Relaxed surfaces of GeCdIn2P4 (Pmn21)

Miller indices refer to the conventional cell with roughly a = 8.2 Å, b = 7.0 Å, c = 6.6 Å. A slab's termination, or an adsorbate's site, needn't be the most stable one. Unless it was free, the lattice is the bulk crystal's, which may come from another functional.

A (110) slab (4 Cd, 4 Ge, 8 In and 16 P atoms), relaxed in r2SCAN+rVV10:
32
Lattice="6.6814 0 0 0 10.7521 0 0 0 24.0027" pbc="T T F"
P 0.713 10.27 7.078
P 4.112 7.393 7.565
Cd 3.085 9.702 7.666
In 6.45 8.148 7.993
P 0.743 2.975 8.318
Ge 0.121 0.812 8.906
P 4.424 0.789 8.883
In 3.145 2.931 8.949
P 1.079 6.767 9.645
Ge 3.416 6.878 9.694
In 0.069 4.511 10.232
P 4.202 4.752 10.277
P 0.845 0.004 10.992
In 3.414 10.681 11.098
Cd 0.082 8.314 11.436
P 4.185 8.273 11.41
P 0.844 3.903 12.592
Cd 3.423 3.862 12.567
In 0.074 1.496 12.905
P 4.186 1.42 13.011
P 0.861 7.425 13.725
In 3.41 7.666 13.771
Ge 0.075 5.299 14.309
P 4.419 5.41 14.358
P 1.083 0.636 15.12
Ge 3.462 0.613 15.097
In 6.486 9.246 15.054
P 4.084 9.202 15.684
In 3.11 4.029 16.009
Cd 6.426 2.474 16.337
P 0.772 4.784 16.438
P 4.053 1.907 16.925

A (010) slab (4 Cd, 4 Ge, 8 In and 16 P atoms), relaxed in r2SCAN+rVV10:
32
Lattice="6.6814 0 0 0 8.1767 0 0 0 26.414" pbc="T T F"
P 3.902 4.088 6.868
P 4.369 0 7.412
Cd 6.245 4.088 7.696
Ge 6.464 0 8.075
In 3.451 2.178 8.42
In 3.451 5.998 8.42
P 0.845 1.96 8.499
P 0.845 6.216 8.499
P 4.169 2.161 10.903
P 4.169 6.016 10.903
In 0.038 2.05 10.965
In 0.038 6.126 10.965
P 1.098 4.088 11.999
Ge 3.432 4.088 11.968
Cd 3.403 0 12.073
P 0.845 0 12.24
P 4.186 4.088 14.174
Cd 0.062 4.088 14.341
Ge 0.091 0 14.446
P 4.438 0 14.415
In 3.378 2.038 15.449
In 3.378 6.139 15.449
P 0.828 1.928 15.511
P 0.828 6.249 15.511
P 4.186 2.128 17.915
P 4.186 6.049 17.915
In 0.111 1.91 17.994
In 0.111 6.267 17.994
Ge 3.123 4.088 18.339
Cd 2.904 0 18.718
P 1.028 4.088 19.002
P 0.562 0 19.546

A (100) slab (4 Cd, 4 Ge, 8 In and 16 P atoms), relaxed in r2SCAN+rVV10 with the first 16 atoms held:
32
Lattice="6.6814 0 0 0 6.9821 0 0 0 28.8093" pbc="T T F"
Ge 0.006 1.225 11.278
P 4.358 1.257 11.278
Cd 3.346 5.892 11.278
P 0.782 6.017 11.278
P 0.777 2.273 13.202
In 3.329 2.29 13.345
In 6.669 4.693 13.3
P 4.118 4.709 13.443
P 4.123 0.965 15.367
Cd 0.006 1.09 15.367
P 1.017 5.725 15.367
Ge 3.347 5.757 15.367
P 4.118 4.709 17.291
In 3.329 2.29 17.389
In 6.669 4.693 17.433
P 0.777 2.273 17.531
P 3.986 1.065 6.979
P 1.017 5.622 7.026
Cd 6.412 0.748 7.585
Ge 3.081 6.129 7.7
P 4.153 4.69 9.11
In 3.334 2.264 9.154
In 0.051 4.715 9.192
P 0.776 2.273 9.361
P 4.334 1.234 19.478
Ge 0.003 1.254 19.48
Cd 3.368 5.84 19.546
P 0.781 6.027 19.484
In 3.14 2.779 21.079
In 6.285 4.469 21.103
P 0.714 2.21 21.473
P 4.001 4.933 21.893

A (120) slab (8 Cd, 8 Ge, 16 In and 32 P atoms), relaxed in r2SCAN+rVV10:
64
Lattice="6.6814 0 0 0 17.7816 0 0 0 26.5753" pbc="T T F"
P 4.415 15.447 7.123
P 0.763 17.738 7.305
P 4.092 4.481 7.83
Ge 6.53 15.75 7.832
In 3.191 17.465 7.912
P 0.728 7.36 8.208
P 3.95 11.505 8.237
In 6.432 5.077 8.456
Cd 3.12 6.692 8.65
In 3.472 13.844 8.938
P 0.856 14.063 8.931
Cd 6.296 11.75 9.01
In 0.041 1.002 9.58
P 4.18 1.136 9.661
P 1.066 3.293 9.679
Ge 3.406 3.357 9.712
Ge 0.063 8.003 10.328
P 4.399 8.053 10.393
In 3.408 10.409 10.427
P 0.842 10.183 10.603
P 4.163 14.877 11.215
In 0.034 14.994 11.227
Cd 3.396 17.312 11.554
P 0.831 17.392 11.582
P 4.173 4.183 11.758
Cd 0.067 4.182 11.902
P 0.833 6.652 12.088
In 3.392 6.585 12.207
P 4.163 11.34 12.731
In 0.035 11.168 12.81
P 1.087 13.484 12.938
Ge 3.423 13.524 12.963
Ge 0.082 0.498 13.613
P 4.428 0.538 13.637
P 0.823 2.681 13.844
In 3.376 2.854 13.765
In 0.051 7.436 14.368
P 4.174 7.37 14.487
Cd 3.408 9.84 14.674
P 0.832 9.839 14.817
P 4.171 14.411 14.994
Cd 0.055 14.491 15.021
In 3.375 16.809 15.348
P 0.822 16.926 15.36
P 4.182 3.838 15.973
In 0.067 3.612 16.148
P 1.058 5.969 16.183
Ge 3.404 6.019 16.247
Ge 0.066 10.665 16.864
P 4.406 10.729 16.896
P 0.839 12.886 16.914
In 3.382 13.019 16.995
In 0.131 0.178 17.638
Cd 2.955 2.272 17.565
P 4.196 17.74 17.645
Cd 6.461 7.33 17.925
In 3.091 8.945 18.12
P 0.609 2.516 18.338
P 4.068 6.662 18.367
P 0.751 9.541 18.745
In 6.532 14.338 18.663
Ge 3.19 16.053 18.744
P 4.104 14.065 19.27
P 1.074 16.356 19.453

A (210) slab (6 Cd, 6 Ge, 12 In and 24 P atoms), relaxed in r2SCAN+rVV10:
48
Lattice="6.6814 0 0 0 16.1819 0 0 0 22.8744" pbc="T T F"
P 0.678 15.319 6.848
P 1.036 11.14 7.069
P 0.659 3.337 7.156
P 0.708 7.035 7.245
In 2.917 15.172 7.762
Cd 3.034 3.094 7.857
In 3.099 7.184 7.861
Ge 3.06 11.187 7.893
In 0.124 1.129 8.322
Cd 0.145 13.267 8.285
P 4.212 13.076 8.409
Ge 0.11 5.14 8.482
P 4.415 5.157 8.491
In 0.151 9.208 8.473
P 4.239 9.332 8.462
P 4.218 0.989 8.68
P 1.086 0.981 10.736
P 0.846 5.148 10.712
P 0.849 13.085 10.822
Ge 3.415 0.98 10.868
In 3.403 5.039 10.856
P 0.865 9.336 10.93
In 3.415 13.192 10.906
Cd 3.434 9.219 10.99
P 4.206 2.887 11.945
Cd 0.093 3.003 11.885
In 0.063 7.184 12.018
Ge 0.074 11.242 12.006
In 0.075 15.212 11.968
P 4.427 11.242 12.139
P 4.19 15.32 12.053
P 4.186 7.075 12.162
P 0.878 11.233 14.194
P 0.898 2.891 14.413
In 3.491 3.014 14.401
P 1.074 7.065 14.383
Ge 3.451 7.083 14.392
P 0.871 15.328 14.466
In 3.464 11.094 14.553
Cd 3.485 15.137 14.589
Ge 6.401 1.035 14.982
In 6.44 5.039 15.013
Cd 6.375 9.128 15.017
In 6.257 13.232 15.112
P 4.048 5.188 15.63
P 4 8.885 15.718
P 4.376 1.083 15.806
P 4.019 13.085 16.027

A (110) slab with H added as an adsorbate (4 Cd, 4 Ge, 1 H, 8 In and 16 P atoms, net moment 1 μB), relaxed in r2SCAN+rVV10 with the first 16 atoms held:
33
Lattice="6.6814 0 0 0 10.7521 0 0 0 24.0027" pbc="T T F"
P 0.713 10.27 5.828
P 4.112 7.393 6.315
Cd 3.085 9.703 6.416
In 6.45 8.148 6.743
P 0.743 2.975 7.068
P 4.424 0.789 7.633
Ge 0.121 0.812 7.656
In 3.145 2.931 7.699
P 1.079 6.767 8.395
Ge 3.416 6.878 8.444
In 0.069 4.511 8.982
P 4.202 4.752 9.027
P 0.845 0.004 9.742
In 3.414 10.681 9.848
Cd 0.082 8.315 10.186
P 4.185 8.273 10.161
Cd 3.392 3.874 11.345
P 0.829 3.94 11.368
In 0.089 1.525 11.637
P 4.201 1.434 11.726
P 0.885 7.445 12.468
In 3.442 7.624 12.518
Ge 0.058 5.348 13.096
P 4.402 5.368 13.118
Ge 3.458 0.563 13.743
In 6.499 9.237 13.81
P 1.102 0.634 13.861
P 4.094 9.197 14.435
Cd 0.023 2.595 15.058
P 4.176 2.172 15.272
In 3.272 4.67 15.339
P 0.715 4.972 15.271
H 3.888 1.509 16.489

A (110) slab with H added as an adsorbate (4 Cd, 4 Ge, 1 H, 8 In and 16 P atoms, net moment 1 μB), relaxed in r2SCAN+rVV10 with the first 16 atoms held:
33
Lattice="6.6814 0 0 0 10.7521 0 0 0 24.0027" pbc="T T F"
P 0.713 10.27 5.828
P 4.112 7.393 6.315
Cd 3.085 9.703 6.416
In 6.45 8.148 6.743
P 0.743 2.975 7.068
P 4.424 0.789 7.633
Ge 0.121 0.812 7.656
In 3.145 2.931 7.699
P 1.079 6.767 8.395
Ge 3.416 6.878 8.444
In 0.069 4.511 8.982
P 4.202 4.752 9.027
P 0.845 0.004 9.742
In 3.414 10.681 9.848
Cd 0.082 8.315 10.186
P 4.185 8.273 10.161
Cd 3.427 3.841 11.345
P 0.855 3.897 11.322
In 0.061 1.501 11.643
P 4.183 1.415 11.768
P 0.887 7.443 12.49
In 3.449 7.655 12.529
Ge 0.02 5.333 12.936
P 4.397 5.375 13.118
P 1.091 0.638 13.841
In 6.477 9.259 13.799
Ge 3.471 0.66 13.877
P 4.084 9.221 14.439
P 0.925 4.536 14.933
Cd 6.366 2.314 15.147
In 3.544 4.411 15.378
P 4 1.904 15.752
H 0.344 5.492 15.805

A (110) slab with H added as an adsorbate (4 Cd, 4 Ge, 1 H, 8 In and 16 P atoms), relaxed in r2SCAN+rVV10 with the first 16 atoms held:
33
Lattice="6.6814 0 0 0 10.7521 0 0 0 24.0027" pbc="T T F"
P 0.713 10.27 5.828
P 4.112 7.393 6.315
Cd 3.085 9.703 6.416
In 6.45 8.148 6.743
P 0.743 2.975 7.068
P 4.424 0.789 7.633
Ge 0.121 0.812 7.656
In 3.145 2.931 7.699
P 1.079 6.767 8.395
Ge 3.416 6.878 8.444
In 0.069 4.511 8.982
P 4.202 4.752 9.027
P 0.845 0.004 9.742
In 3.414 10.681 9.848
Cd 0.082 8.315 10.186
P 4.185 8.273 10.161
P 0.851 3.886 11.326
Cd 3.424 3.875 11.314
P 4.2 1.434 11.744
In 0.088 1.454 11.685
P 0.828 7.509 12.497
In 3.386 7.681 12.544
Ge 0.141 5.338 13.03
P 4.464 5.427 13.069
P 1.116 0.558 13.82
Ge 3.491 0.62 13.839
P 4.194 9.241 14.351
In 0.074 9.038 14.462
In 3.173 4.041 14.729
Cd 6.537 2.418 15.029
P 0.822 4.761 15.152
P 4.144 1.93 15.637
H 0.668 8.495 15.984

A (110) slab with H added as an adsorbate (4 Cd, 4 Ge, 1 H, 8 In and 16 P atoms, net moment 1 μB), relaxed in r2SCAN+rVV10 with the first 16 atoms held:
33
Lattice="6.6814 0 0 0 10.7521 0 0 0 24.0027" pbc="T T F"
P 0.713 10.27 5.828
P 4.112 7.393 6.315
Cd 3.085 9.703 6.416
In 6.45 8.148 6.743
P 0.743 2.975 7.068
P 4.424 0.789 7.633
Ge 0.121 0.812 7.656
In 3.145 2.931 7.699
P 1.079 6.767 8.395
Ge 3.416 6.878 8.444
In 0.069 4.511 8.982
P 4.202 4.752 9.027
P 0.845 0.004 9.742
In 3.414 10.681 9.848
Cd 0.082 8.315 10.186
P 4.185 8.273 10.161
P 0.861 3.896 11.323
Cd 3.434 3.858 11.339
In 0.054 1.503 11.639
P 4.176 1.424 11.758
P 0.894 7.439 12.493
In 3.457 7.653 12.538
Ge 0.051 5.323 12.974
P 4.413 5.367 13.115
P 1.072 0.639 13.839
In 6.47 9.25 13.806
Ge 3.457 0.668 13.864
P 4.075 9.236 14.44
P 0.941 4.48 14.938
Cd 6.328 2.318 15.139
In 3.522 4.412 15.334
P 3.959 1.914 15.729
H 3.979 5.338 16.719

A (110) slab with H added as an adsorbate (4 Cd, 4 Ge, 1 H, 8 In and 16 P atoms), relaxed in r2SCAN+rVV10 with the first 16 atoms held:
33
Lattice="6.6814 0 0 0 10.7521 0 0 0 24.0027" pbc="T T F"
P 0.713 10.27 5.828
P 4.112 7.393 6.315
Cd 3.085 9.703 6.416
In 6.45 8.148 6.743
P 0.743 2.975 7.068
P 4.424 0.789 7.633
Ge 0.121 0.812 7.656
In 3.145 2.931 7.699
P 1.079 6.767 8.395
Ge 3.416 6.878 8.444
In 0.069 4.511 8.982
P 4.202 4.752 9.027
P 0.845 0.004 9.742
In 3.414 10.681 9.848
Cd 0.082 8.315 10.186
P 4.185 8.273 10.161
P 0.851 3.849 11.344
Cd 3.427 3.858 11.308
In 0.037 1.439 11.664
P 4.156 1.412 11.805
P 0.865 7.456 12.448
In 3.418 7.723 12.543
Ge 0.102 5.342 12.948
P 4.453 5.436 13.072
P 1.071 0.461 13.798
Ge 3.428 0.559 13.882
In 6.648 8.902 14.4
P 4.066 9.187 14.51
In 3.176 4.062 14.702
Cd 6.247 1.873 15.097
P 0.927 5.157 15.14
H 0.24 3.958 15.56
P 3.886 1.92 15.753

A (110) slab with H added as an adsorbate (4 Cd, 4 Ge, 1 H, 8 In and 16 P atoms, net moment 1 μB), relaxed in r2SCAN+rVV10 with the first 16 atoms held:
33
Lattice="6.6814 0 0 0 10.7521 0 0 0 24.0027" pbc="T T F"
P 0.713 10.27 5.828
P 4.112 7.393 6.315
Cd 3.085 9.703 6.416
In 6.45 8.148 6.743
P 0.743 2.975 7.068
P 4.424 0.789 7.633
Ge 0.121 0.812 7.656
In 3.145 2.931 7.699
P 1.079 6.767 8.395
Ge 3.416 6.878 8.444
In 0.069 4.511 8.982
P 4.202 4.752 9.027
P 0.845 0.004 9.742
In 3.414 10.681 9.848
Cd 0.082 8.315 10.186
P 4.185 8.273 10.161
P 0.853 3.853 11.337
Cd 3.427 3.866 11.311
In 0.033 1.451 11.649
P 4.156 1.42 11.796
P 0.84 7.488 12.475
In 3.399 7.732 12.542
Ge 0.107 5.352 12.942
P 4.456 5.448 13.075
P 1.078 0.439 13.749
Ge 3.424 0.557 13.869
In 6.653 8.897 14.479
P 4.052 9.192 14.501
In 3.205 4.059 14.706
Cd 6.254 1.812 15.09
P 0.937 5.113 15.125
H 0.259 3.9 15.512
P 3.894 1.91 15.748

A (110) slab (4 Cd, 4 Ge, 8 In and 16 P atoms), relaxed in r2SCAN+rVV10 with the first 16 atoms held:
32
Lattice="6.6814 0 0 0 10.7521 0 0 0 24.0027" pbc="T T F"
P 0.713 10.27 5.828
P 4.112 7.393 6.315
Cd 3.085 9.703 6.416
In 6.45 8.148 6.743
P 0.743 2.975 7.068
P 4.424 0.789 7.633
Ge 0.121 0.812 7.656
In 3.145 2.931 7.699
P 1.079 6.767 8.395
Ge 3.416 6.878 8.444
In 0.069 4.511 8.982
P 4.202 4.752 9.027
P 0.845 0.004 9.742
In 3.414 10.681 9.848
Cd 0.082 8.315 10.186
P 4.185 8.273 10.161
P 0.846 3.901 11.341
Cd 3.424 3.864 11.318
In 0.072 1.495 11.656
P 4.185 1.419 11.761
P 0.862 7.422 12.476
In 3.411 7.668 12.522
Ge 0.075 5.296 13.055
P 4.42 5.411 13.107
Ge 3.463 0.612 13.848
In 6.488 9.241 13.81
P 1.084 0.632 13.87
P 4.085 9.202 14.437
In 3.108 4.034 14.758
Cd 6.427 2.468 15.086
P 0.769 4.78 15.184
P 4.051 1.91 15.672
